Relaxed structures: Pbcn Mo2C(010) on I4/mmm MoSi2(110)

3 cells of Mo2C(010) on 4 of MoSi2(110), with [100] along [1-10]; the film is strained by +0.1% and −4.2% in the plane and +2.5% along its normal. The learned potential PET-MAD placed the film on the substrate, for up to three pairs of terminations. DFT then relaxed up to 6 Å on each side of the interface, with the rest of the substrate held and the rest of the film rigid, and the same atoms of each slab alone.

The interface (24 C, 72 Mo and 48 Si atoms), relaxed in r2SCAN+rVV10:
144
Lattice="2.2647 3.9146 0 -13.5332 7.8293 0 0 0 38.4" pbc="T T F"
Si -1.107 0.65 7.058
Mo -3.379 1.962 7.142
Mo 1.136 1.962 7.142
Si -5.655 3.279 7.061
Si -1.139 3.279 7.061
Si -7.873 4.564 7.058
Si -3.358 4.564 7.058
Mo -10.146 5.877 7.142
Mo -5.63 5.877 7.142
Si -12.421 7.193 7.061
Si -7.906 7.193 7.061
Si -10.124 8.479 7.058
Mo 0.001 0.001 9.328
Si -2.265 1.311 9.286
Si -4.5 2.605 9.287
Si 0.015 2.605 9.287
Mo -6.765 3.915 9.328
Mo -2.25 3.915 9.328
Si -9.031 5.226 9.286
Si -4.516 5.226 9.286
Si -11.267 6.52 9.287
Si -6.751 6.52 9.287
Mo -9.016 7.83 9.328
Si -11.282 9.14 9.286
Si -1.117 0.646 11.553
Mo -3.383 1.957 11.553
Mo 1.132 1.957 11.553
Si -5.649 3.268 11.553
Si -1.134 3.268 11.553
Si -7.884 4.561 11.553
Si -3.368 4.561 11.553
Mo -10.15 5.872 11.553
Mo -5.634 5.872 11.553
Si -12.416 7.183 11.553
Si -7.9 7.183 11.553
Si -10.135 8.476 11.553
Si -2.258 1.307 13.806
Si 0.021 2.603 13.806
Mo -2.251 3.914 13.808
Si -4.522 5.224 13.806
Si -11.267 6.518 13.81
Si -6.753 6.513 13.824
Si -2.243 6.52 13.807
Mo -13.531 7.83 13.809
Mo -9.017 7.828 13.808
Mo -4.504 7.827 13.809
Si -11.281 9.143 13.823
Si -6.768 9.138 13.81
Si -1.114 3.249 16.048
Si -3.386 4.577 16.049
Si -1.103 0.655 16.082
Mo -5.65 5.858 16.065
Mo -1.118 5.87 16.058
Si -12.401 7.189 16.084
Si -7.894 7.172 16.07
Si -3.397 7.171 16.083
Si -10.141 8.482 16.069
Si -5.634 8.466 16.085
Mo -12.384 9.797 16.064
Mo -7.885 9.784 16.07
Mo -2.25 3.914 18.19
Si -4.478 2.668 18.282
Si -0.018 5.157 18.279
Si -9.005 5.257 18.332
Si -6.772 6.486 18.305
Mo -13.512 7.838 18.286
Mo -9.018 7.826 18.295
Mo -4.523 7.814 18.287
Si -11.264 9.167 18.303
Si -9.03 10.396 18.329
Si 0.015 2.656 18.557
Si -4.518 5.168 18.556
C -9.021 7.825 20.435
Mo -2.015 2.562 20.511
C -0.023 2.559 20.515
C -4.49 5.262 20.517
Mo -2.5 5.264 20.51
Mo -11.047 7.808 20.479
Mo -6.996 7.841 20.48
Mo -11.574 10.503 20.549
Mo -6.471 5.144 20.551
C -7.895 4.57 21.978
C -1.124 5.867 21.99
C -10.15 11.079 21.976
Mo 0.217 1.189 22.132
Mo -4.274 3.83 22.115
Mo -0.238 3.99 22.114
Mo -8.796 6.423 22.065
Mo -4.729 6.631 22.133
Mo -9.248 9.226 22.066
Mo -11.06 7.732 23.512
Mo -6.984 7.916 23.512
Mo -2.05 2.508 23.555
C -5.638 3.264 23.598
C 1.127 4.555 23.597
Mo -6.557 5.133 23.569
Mo -2.461 5.311 23.556
C -7.89 9.782 23.558
Mo -11.488 10.515 23.567
Mo 0.196 1.156 25.144
Mo -4.318 3.78 25.139
C -2.255 3.909 25.129
Mo -0.193 4.039 25.139
Mo -8.835 6.393 25.12
C -6.774 6.535 25.126
Mo -4.708 6.664 25.145
C -11.271 9.113 25.125
Mo -9.21 9.255 25.121
Mo -2.069 2.47 26.641
C 0 2.604 26.649
Mo -6.58 5.08 26.641
C -4.511 5.214 26.649
Mo -2.441 5.351 26.639
Mo -11.091 7.69 26.641
C -9.022 7.824 26.649
Mo -6.952 7.96 26.639
Mo -11.463 10.57 26.639
Mo 0.207 1.196 28.21
Mo -4.304 3.805 28.21
Mo -0.213 4.015 28.21
C -1.124 5.868 28.197
Mo -8.815 6.415 28.21
Mo -4.724 6.624 28.21
C -5.635 8.478 28.197
Mo -9.235 9.234 28.21
C -10.146 11.088 28.197
Mo -2.044 2.514 29.721
Mo -6.555 5.123 29.721
Mo -2.472 5.303 29.714
Mo -11.066 7.733 29.721
Mo -6.983 7.913 29.714
Mo -11.494 10.523 29.714
C 1.13 4.56 29.754
C -3.382 7.17 29.754
C -7.893 9.78 29.754
Mo 0.288 1.327 31.12
Mo -4.223 3.937 31.12
Mo -0.294 3.888 31.124
Mo -8.734 6.547 31.12
Mo -4.805 6.498 31.124
Mo -9.316 9.108 31.124
C -2.258 3.909 31.384
C -6.769 6.519 31.384
C -11.28 9.129 31.384

The strained slab of Pbcn Mo2C(010) alone (24 C and 48 Mo atoms), relaxed in r2SCAN+rVV10:
72
Lattice="2.2647 3.9146 0 -13.5332 7.8293 0 0 0 24" pbc="T T F"
C 0 2.606 6.504
C -4.511 5.215 6.504
C -9.022 7.825 6.504
Mo -1.966 2.683 6.712
Mo -2.546 5.134 6.712
Mo -6.478 5.293 6.712
Mo -7.057 7.744 6.712
Mo -10.989 7.903 6.712
Mo -11.568 10.354 6.712
C -1.124 5.866 8.072
C -5.635 8.476 8.072
C -10.146 11.085 8.072
Mo 0.244 1.219 8.219
Mo -4.267 3.829 8.219
Mo -0.244 3.989 8.22
Mo -8.778 6.438 8.219
Mo -4.755 6.599 8.22
Mo -9.267 9.208 8.22
Mo -2.028 2.515 9.646
Mo -6.539 5.125 9.646
Mo -2.483 5.303 9.646
Mo -11.05 7.735 9.646
Mo -6.994 7.912 9.646
Mo -11.505 10.522 9.646
C 1.132 4.562 9.69
C -3.379 7.171 9.69
C -7.89 9.781 9.69
Mo 0.19 1.163 11.249
Mo -4.321 3.773 11.249
C -2.255 3.909 11.236
Mo -0.19 4.045 11.249
Mo -8.832 6.383 11.249
C -6.767 6.519 11.236
Mo -4.702 6.655 11.249
C -11.278 9.128 11.236
Mo -9.213 9.264 11.249
Mo -2.069 2.469 12.755
C 0 2.603 12.763
Mo -6.58 5.079 12.755
C -4.511 5.213 12.763
Mo -2.441 5.35 12.752
Mo -11.091 7.689 12.755
C -9.022 7.823 12.763
Mo -6.952 7.96 12.752
Mo -11.463 10.569 12.752
Mo 0.207 1.195 14.324
Mo -4.304 3.805 14.324
Mo -0.213 4.014 14.323
C -1.124 5.867 14.31
Mo -8.815 6.414 14.324
Mo -4.724 6.623 14.323
C -5.635 8.477 14.31
Mo -9.235 9.233 14.323
C -10.146 11.087 14.31
Mo -2.044 2.513 15.834
Mo -6.555 5.122 15.834
Mo -2.472 5.302 15.828
Mo -11.066 7.732 15.834
Mo -6.983 7.912 15.828
Mo -11.494 10.522 15.828
C 1.13 4.56 15.867
C -3.382 7.169 15.867
C -7.893 9.779 15.867
Mo 0.288 1.327 17.234
Mo -4.223 3.937 17.234
Mo -0.293 3.888 17.238
Mo -8.734 6.546 17.234
Mo -4.805 6.497 17.238
Mo -9.316 9.107 17.238
C -2.258 3.908 17.497
C -6.769 6.518 17.497
C -11.28 9.128 17.497

The interface (24 C, 72 Mo and 48 Si atoms), relaxed in r2SCAN+rVV10:
144
Lattice="2.2647 3.9146 0 -13.5332 7.8293 0 0 0 38.4" pbc="T T F"
Si -1.107 0.65 7.049
Si -7.873 4.564 7.049
Si -3.358 4.564 7.049
Si -10.124 8.479 7.049
Mo -3.379 1.962 7.134
Mo 1.136 1.962 7.134
Si -5.655 3.279 7.052
Si -1.139 3.279 7.052
Mo -10.146 5.877 7.134
Mo -5.63 5.877 7.134
Si -12.421 7.193 7.052
Si -7.906 7.193 7.052
Mo 0.001 0.001 9.32
Si -2.265 1.311 9.278
Si -4.5 2.605 9.278
Si 0.015 2.605 9.278
Mo -6.765 3.915 9.32
Mo -2.25 3.915 9.32
Si -9.031 5.226 9.278
Si -4.516 5.226 9.278
Si -11.267 6.52 9.278
Si -6.751 6.52 9.278
Mo -9.016 7.83 9.32
Si -11.282 9.14 9.278
Si -1.117 0.646 11.544
Mo -3.383 1.957 11.544
Mo 1.132 1.957 11.544
Si -5.649 3.268 11.544
Si -1.134 3.268 11.544
Si -7.884 4.561 11.544
Si -3.368 4.561 11.544
Mo -10.15 5.872 11.544
Mo -5.634 5.872 11.544
Si -12.416 7.183 11.544
Si -7.9 7.183 11.544
Si -10.135 8.476 11.544
Mo 0.001 0.004 13.798
Si -2.265 1.312 13.797
Si 0.018 2.608 13.817
Mo -2.251 3.915 13.8
Si -4.521 5.221 13.818
Si -11.273 6.524 13.791
Si -6.75 6.511 13.804
Si -2.237 6.517 13.797
Mo -9.018 7.829 13.803
Mo -4.504 7.825 13.799
Si -11.285 9.147 13.803
Si -6.761 9.134 13.791
Mo -10.15 5.873 16.042
Si -1.115 0.668 16.067
Mo 1.133 1.983 16.06
Si -1.119 3.267 16.067
Si -3.384 4.562 16.067
Mo -5.636 5.846 16.063
Mo -1.119 5.872 16.053
Si -12.414 7.203 16.056
Si -7.881 7.177 16.055
Si -3.388 7.16 16.067
Si -10.155 8.482 16.054
Si -5.622 8.455 16.058
Si -8.983 5.272 18.229
Mo -9.017 7.831 18.208
Si -9.054 10.392 18.225
Mo 0.008 0.029 18.267
Si -4.481 2.655 18.27
Mo -2.251 3.913 18.281
Si -0.021 5.172 18.27
Mo -4.511 7.8 18.269
Si 0.038 2.631 18.368
Si -4.537 5.195 18.369
Si -6.78 6.505 18.55
Si -11.255 9.15 18.551
C -2.245 3.911 20.42
Mo -1.345 2.078 20.504
Mo -3.147 5.742 20.505
C -6.737 6.521 20.53
Mo -10.42 7.338 20.539
Mo -7.596 8.308 20.538
C -11.285 9.125 20.53
Mo 1.482 3.137 20.593
Mo -5.974 4.681 20.596
C 0.023 2.618 21.974
Mo -3.594 3.352 21.996
Mo -0.896 4.467 21.995
C -4.513 5.201 21.975
C -9.01 7.825 21.971
Mo -8.108 5.976 22.077
Mo -5.406 7.066 22.09
Mo -12.617 8.581 22.088
Mo -9.914 9.671 22.076
Mo -1.3 2.095 23.573
Mo 1.321 3.118 23.615
C -7.885 4.567 23.616
Mo -5.81 4.7 23.616
Mo -3.189 5.724 23.573
C -1.112 5.867 23.556
Mo -10.322 7.315 23.605
Mo -7.7 8.333 23.604
C -10.137 11.081 23.615
C -1.131 0.656 25.097
Mo -3.555 3.399 25.072
Mo -0.934 4.419 25.072
Mo -8.077 6.008 25.104
Mo -5.428 7.02 25.092
C -3.358 7.161 25.097
Mo -12.594 8.628 25.091
Mo -9.945 9.64 25.105
C -7.879 9.781 25.105
Mo -1.326 2.05 26.667
Mo 1.349 3.161 26.67
C -2.245 3.908 26.67
Mo -5.837 4.659 26.667
Mo -3.162 5.771 26.67
C -6.756 6.518 26.67
Mo -10.348 7.269 26.667
Mo -7.673 8.38 26.67
C -11.267 9.128 26.67
C 0.01 2.603 28.174
Mo -3.565 3.342 28.18
Mo -0.923 4.477 28.182
C -4.501 5.213 28.174
Mo -8.076 5.951 28.18
Mo -5.434 7.087 28.182
C -9.012 7.823 28.174
Mo -12.587 8.561 28.18
Mo -9.945 9.697 28.182
Mo -1.287 2.131 29.775
Mo 1.315 3.075 29.773
Mo -5.798 4.741 29.775
Mo -3.196 5.684 29.773
C -1.11 5.864 29.805
Mo -10.31 7.351 29.775
Mo -7.707 8.294 29.773
C -5.621 8.474 29.805
C -10.132 11.084 29.805
Mo -3.674 3.518 31.046
Mo -0.805 4.296 31.045
Mo -8.185 6.127 31.046
Mo -5.316 6.906 31.045
Mo -12.696 8.737 31.046
Mo -9.827 9.516 31.045
C 1.148 4.559 31.394
C -3.363 7.169 31.394
C -7.874 9.779 31.394

The strained slab of Pbcn Mo2C(010) alone (24 C and 48 Mo atoms), relaxed in r2SCAN+rVV10:
72
Lattice="2.2647 3.9146 0 -13.5332 7.8293 0 0 0 25.6" pbc="T T F"
C -2.243 3.909 7.338
C -6.754 6.519 7.338
C -11.265 9.129 7.338
Mo -1.498 2.067 7.645
Mo 1.522 3.142 7.645
Mo -6.009 4.676 7.645
Mo -2.989 5.751 7.645
Mo -10.52 7.286 7.645
Mo -7.5 8.361 7.645
C 0.012 2.604 8.877
Mo -3.625 3.314 8.893
Mo -0.862 4.503 8.894
C -4.499 5.214 8.877
Mo -8.136 5.924 8.893
Mo -5.373 7.113 8.894
C -9.01 7.823 8.877
Mo -12.647 8.534 8.893
Mo -9.884 9.723 8.894
Mo -1.266 2.099 10.528
Mo 1.29 3.109 10.527
Mo -5.777 4.709 10.528
Mo -3.221 5.719 10.527
C -1.111 5.866 10.489
Mo -10.288 7.319 10.528
Mo -7.732 8.328 10.527
C -5.622 8.476 10.489
C -10.133 11.086 10.489
Mo -3.555 3.383 12.025
Mo -0.931 4.436 12.026
C 1.144 4.561 12.01
Mo -8.066 5.993 12.025
Mo -5.442 7.045 12.026
C -3.367 7.171 12.01
Mo -12.578 8.602 12.025
Mo -9.953 9.655 12.026
C -7.878 9.78 12.01
Mo -1.325 2.049 13.583
Mo 1.35 3.161 13.586
C -2.244 3.908 13.586
Mo -5.836 4.659 13.583
Mo -3.161 5.77 13.586
C -6.755 6.518 13.586
Mo -10.347 7.269 13.583
Mo -7.672 8.38 13.586
C -11.267 9.127 13.586
C 0.011 2.603 15.09
Mo -3.564 3.341 15.097
Mo -0.922 4.477 15.098
C -4.5 5.213 15.09
Mo -8.075 5.951 15.097
Mo -5.433 7.087 15.098
C -9.011 7.823 15.09
Mo -12.586 8.561 15.097
Mo -9.944 9.697 15.098
Mo -1.286 2.131 16.691
Mo 1.316 3.074 16.689
Mo -5.798 4.741 16.691
Mo -3.195 5.684 16.689
C -1.109 5.864 16.722
Mo -10.309 7.351 16.691
Mo -7.706 8.294 16.689
C -5.62 8.474 16.722
C -10.131 11.083 16.722
Mo -3.673 3.518 17.963
Mo -0.804 4.296 17.962
Mo -8.184 6.127 17.963
Mo -5.315 6.906 17.962
Mo -12.695 8.737 17.963
Mo -9.826 9.516 17.962
C 1.149 4.559 18.311
C -3.362 7.169 18.311
C -7.873 9.779 18.311
